Relaxed structures: Pm-3m KMgF3(110) on P-3m1 BaMg2P2(0001)

4 cells of KMgF3(110) on 5 of BaMg2P2(0001), with [001] along [1-100]; the film is strained by −2.7% and −4.6% in the plane and +2.7% along its normal. The learned potential PET-MAD placed the film on the substrate, for up to three pairs of terminations. DFT then relaxed up to 6 Å on each side of the interface, with the rest of the substrate held and the rest of the film rigid, and the same atoms of each slab alone.

The interface (15 Ba, 84 F, 28 K, 58 Mg and 30 P atoms), relaxed in r2SCAN+rVV10:
215
Lattice="0 7.5345 0 -10.8751 -3.7672 0 0 0 56" pbc="T T F"
Mg -8.706 -2.51 6.807
Mg -6.531 1.257 6.807
Mg -2.181 1.257 6.807
Mg -4.356 5.025 6.807
Mg -0.006 5.025 6.807
P -6.529 -1.256 7.359
P -8.704 2.511 7.359
P -4.354 2.511 7.359
P -0.004 2.511 7.359
P -2.179 6.279 7.359
Ba -10.874 -3.764 9.54
Ba -8.699 0.003 9.54
Ba -4.349 0.003 9.54
Ba -6.524 3.77 9.54
Ba -2.174 3.77 9.54
P -8.7 -2.511 11.625
P -6.525 1.256 11.625
P -2.175 1.256 11.625
P -4.35 5.023 11.625
P 0 5.023 11.625
Mg -6.525 -1.256 12.384
Mg -8.7 2.511 12.384
Mg -4.35 2.511 12.384
Mg 0 2.511 12.384
Mg -2.175 6.279 12.384
Mg -8.7 -2.511 14.241
Mg -6.525 1.256 14.241
Mg -2.175 1.256 14.241
Mg -4.35 5.023 14.241
Mg 0 5.023 14.241
P -6.525 -1.256 15
P -8.7 2.511 15
P -4.35 2.511 15
P 0 2.511 15
P -2.175 6.279 15
Ba -8.7 0 17.102
Ba -4.35 0 17.102
Ba 0 0 17.102
Ba -6.525 3.767 17.102
Ba -2.175 3.767 17.102
P -8.7 -2.511 19.204
P -6.525 1.256 19.204
P -2.175 1.256 19.204
P -4.35 5.023 19.204
P 0 5.023 19.204
Mg -6.525 -1.256 19.962
Mg -8.7 2.511 19.962
Mg -4.35 2.511 19.962
Mg 0 2.511 19.962
Mg -2.175 6.279 19.962
Mg -8.7 -2.511 21.82
Mg -6.525 1.256 21.82
Mg -2.175 1.256 21.82
Mg -4.35 5.023 21.82
Mg 0 5.023 21.82
P -6.525 -1.256 22.579
P -8.7 2.511 22.579
P -4.35 2.511 22.579
P 0 2.511 22.579
P -2.175 6.279 22.579
Ba -6.519 3.693 24.648
Ba -8.739 0.035 24.66
Ba -4.304 0.041 24.655
Ba -0.024 0 24.725
Ba -2.145 3.777 24.729
P -8.629 -2.542 26.64
P -4.399 5.014 26.625
P -2.063 1.299 26.912
P -0.145 5.09 26.974
P -6.532 1.264 27.129
Mg -6.507 -1.275 27.157
Mg -10.649 -1.193 27.513
Mg -8.817 2.547 27.516
Mg -4.246 2.557 27.497
Mg -2.42 6.356 27.537
F -9.657 -1.009 29.245
F -3.322 -1.089 29.445
F -3.816 2.759 29.388
F -9.015 2.681 29.479
K -7.898 4.725 30.287
K -7.82 0.686 30.36
K -2.377 0.941 30.444
F -5.308 4.611 30.524
Mg -4.875 -1.077 30.642
K -2.342 4.484 30.551
F -10.681 -2.963 30.661
F -5.151 0.8 30.668
Mg -10.443 2.689 30.752
Mg -5.097 2.715 30.752
Mg -10.509 -1.078 30.879
F -10.639 0.811 30.862
F -6.456 -1.07 31.971
F -6.548 2.707 31.995
F -1.077 6.497 32.026
F -1.084 2.66 32.108
F -9.137 -1.125 32.157
F -3.75 -1.131 32.181
F -9.223 2.751 32.225
F -3.785 2.755 32.175
Mg -7.747 -1.07 33.524
F -7.781 0.814 33.531
K -5.083 0.802 33.542
Mg -7.792 2.704 33.535
Mg -2.347 6.467 33.538
K -10.517 -2.959 33.61
K -10.502 0.827 33.605
F -2.388 0.817 33.572
Mg -2.382 2.699 33.582
F -7.75 4.587 33.605
K -5.092 4.598 33.577
F -2.322 4.58 33.577
F -9.132 -1.059 34.991
F -3.696 -1.074 35.006
F -6.404 -1.05 34.972
F -9.126 2.695 35.018
F -6.408 2.685 34.966
F -3.709 2.708 35.014
F -0.987 2.692 34.993
F -0.976 6.476 34.978
F -10.502 -2.949 36.433
Mg -10.502 -1.065 36.433
Mg -5.065 -1.065 36.433
F -10.502 0.818 36.433
K -7.784 0.818 36.433
F -5.065 0.818 36.433
K -2.346 0.818 36.433
Mg -10.502 2.702 36.433
Mg -5.065 2.702 36.433
K -7.784 4.586 36.433
F -5.065 4.586 36.433
K -2.346 4.586 36.433
F -9.143 -1.065 37.867
F -6.424 -1.065 37.867
F -3.705 -1.065 37.867
F -9.143 2.702 37.867
F -6.424 2.702 37.867
F -3.705 2.702 37.867
F -0.987 2.702 37.867
F -0.987 6.469 37.867
K -10.502 -2.949 39.301
Mg -7.784 -1.065 39.301
K -10.502 0.818 39.301
F -7.784 0.818 39.301
K -5.065 0.818 39.301
F -2.346 0.818 39.301
Mg -7.784 2.702 39.301
Mg -2.346 2.702 39.301
F -7.784 4.586 39.301
K -5.065 4.586 39.301
F -2.346 4.586 39.301
Mg -2.346 6.469 39.301
F -9.143 -1.065 40.735
F -6.424 -1.065 40.735
F -3.705 -1.065 40.735
F -9.143 2.702 40.735
F -6.424 2.702 40.735
F -3.705 2.702 40.735
F -0.987 2.702 40.735
F -0.987 6.469 40.735
F -10.502 -2.949 42.169
Mg -10.502 -1.065 42.169
Mg -5.065 -1.065 42.169
F -10.502 0.818 42.169
K -7.784 0.818 42.169
F -5.065 0.818 42.169
K -2.346 0.818 42.169
Mg -10.502 2.702 42.169
Mg -5.065 2.702 42.169
K -7.784 4.586 42.169
F -5.065 4.586 42.169
K -2.346 4.586 42.169
F -9.143 -1.065 43.603
F -6.424 -1.065 43.603
F -3.705 -1.065 43.603
F -9.143 2.702 43.603
F -6.424 2.702 43.603
F -3.705 2.702 43.603
F -0.987 2.702 43.603
F -0.987 6.469 43.603
K -10.531 -2.952 45.015
K -10.531 0.816 45.015
F -7.783 0.819 45.043
K -5.093 0.816 45.015
F -2.346 0.819 45.043
F -7.783 4.586 45.043
K -5.093 4.583 45.015
F -2.346 4.586 45.043
Mg -7.785 -1.065 45.054
Mg -7.785 2.703 45.054
Mg -2.348 2.703 45.054
Mg -2.348 6.47 45.054
F -9.217 -1.065 46.395
F -3.78 -1.065 46.395
F -9.217 2.702 46.395
F -3.78 2.702 46.395
F -6.488 -1.065 46.566
F -6.488 2.703 46.566
F -1.051 2.703 46.566
F -1.051 6.47 46.566
Mg -10.441 -1.063 47.873
Mg -5.003 -1.063 47.873
Mg -10.441 2.704 47.873
Mg -5.003 2.704 47.873
F -10.786 -2.947 48.068
F -10.786 0.82 48.068
K -7.887 0.822 48.083
F -5.348 0.82 48.068
K -2.449 0.822 48.083
K -7.887 4.59 48.083
F -5.348 4.587 48.068
K -2.449 4.589 48.083
F -9.093 -1.062 49.161
F -3.656 -1.062 49.161
F -9.093 2.705 49.161
F -3.656 2.705 49.161

The strained slab of Pm-3m KMgF3(110) alone (84 F, 28 K and 28 Mg atoms), relaxed in r2SCAN+rVV10:
140
Lattice="0 7.5345 0 -10.8751 -3.7672 0 0 0 33.6" pbc="T T F"
F -9.067 -1.052 6.953
F -3.629 -1.052 6.954
F -9.066 2.718 6.954
F -3.629 2.717 6.954
K -7.869 0.833 8.005
K -2.431 0.833 8.005
K -7.869 4.601 8.014
K -2.433 4.6 8.012
F -10.75 -2.934 8.055
F -10.752 0.833 8.052
F -5.313 0.833 8.052
F -5.313 4.6 8.056
Mg -10.422 -1.051 8.229
Mg -4.984 -1.051 8.229
Mg -10.422 2.716 8.229
Mg -4.985 2.716 8.229
F -6.481 -1.05 9.527
F -6.481 2.715 9.527
F -1.044 2.716 9.527
F -1.044 6.484 9.527
F -3.774 -1.05 9.717
F -9.212 -1.05 9.716
F -9.212 2.715 9.716
F -3.774 2.715 9.717
Mg -7.773 -1.051 11.045
Mg -7.773 2.716 11.045
Mg -2.335 2.716 11.045
Mg -2.335 6.483 11.045
K -10.514 -2.936 11.082
K -10.515 0.832 11.083
F -7.769 0.832 11.063
K -5.076 0.832 11.085
F -2.331 0.832 11.062
F -7.769 4.599 11.058
K -5.075 4.599 11.085
F -2.332 4.599 11.059
F -9.117 -1.053 12.513
F -6.4 -1.053 12.479
F -3.679 -1.052 12.513
F -9.117 2.716 12.513
F -6.4 2.716 12.479
F -3.679 2.716 12.513
F -0.963 2.716 12.478
F -0.963 6.482 12.479
F -10.488 -2.936 13.934
Mg -10.488 -1.052 13.934
Mg -5.05 -1.052 13.934
F -10.488 0.832 13.934
K -7.769 0.832 13.934
F -5.05 0.832 13.934
K -2.332 0.832 13.934
Mg -10.488 2.715 13.934
Mg -5.05 2.715 13.934
K -7.769 4.599 13.934
F -5.05 4.599 13.934
K -2.332 4.599 13.934
F -9.129 -1.052 15.368
F -6.41 -1.052 15.368
F -3.691 -1.052 15.368
F -9.129 2.715 15.368
F -6.41 2.715 15.368
F -3.691 2.715 15.368
F -0.972 2.715 15.368
F -0.972 6.482 15.368
K -10.488 -2.936 16.802
Mg -7.769 -1.052 16.802
K -10.488 0.832 16.802
F -7.769 0.832 16.802
K -5.05 0.832 16.802
F -2.332 0.832 16.802
Mg -7.769 2.715 16.802
Mg -2.332 2.715 16.802
F -7.769 4.599 16.802
K -5.05 4.599 16.802
F -2.332 4.599 16.802
Mg -2.332 6.482 16.802
F -9.129 -1.052 18.236
F -6.41 -1.052 18.236
F -3.691 -1.052 18.236
F -9.129 2.715 18.236
F -6.41 2.715 18.236
F -3.691 2.715 18.236
F -0.972 2.715 18.236
F -0.972 6.482 18.236
F -10.488 -2.936 19.67
Mg -10.488 -1.052 19.67
Mg -5.05 -1.052 19.67
F -10.488 0.832 19.67
K -7.769 0.832 19.67
F -5.05 0.832 19.67
K -2.332 0.832 19.67
Mg -10.488 2.715 19.67
Mg -5.05 2.715 19.67
K -7.769 4.599 19.67
F -5.05 4.599 19.67
K -2.332 4.599 19.67
F -9.129 -1.052 21.104
F -6.41 -1.052 21.104
F -3.691 -1.052 21.104
F -9.129 2.715 21.104
F -6.41 2.715 21.104
F -3.691 2.715 21.104
F -0.972 2.715 21.104
F -0.972 6.482 21.104
K -10.517 -2.938 22.516
K -10.517 0.829 22.516
F -7.769 0.832 22.544
K -5.079 0.829 22.516
F -2.332 0.832 22.544
F -7.769 4.599 22.544
K -5.079 4.596 22.516
F -2.332 4.599 22.544
Mg -7.771 -1.052 22.555
Mg -7.771 2.716 22.555
Mg -2.333 2.716 22.555
Mg -2.333 6.483 22.555
F -9.203 -1.052 23.896
F -3.765 -1.052 23.896
F -9.203 2.716 23.896
F -3.765 2.716 23.896
F -6.474 -1.051 24.067
F -6.474 2.716 24.067
F -1.036 2.716 24.067
F -1.036 6.483 24.067
Mg -10.426 -1.05 25.374
Mg -4.989 -1.05 25.374
Mg -10.426 2.717 25.374
Mg -4.989 2.717 25.374
F -10.772 -2.934 25.569
F -10.772 0.833 25.569
K -7.872 0.835 25.584
F -5.334 0.833 25.569
K -2.435 0.835 25.584
K -7.872 4.603 25.584
F -5.334 4.6 25.569
K -2.435 4.603 25.584
F -9.079 -1.049 26.662
F -3.641 -1.049 26.662
F -9.079 2.718 26.662
F -3.641 2.718 26.662
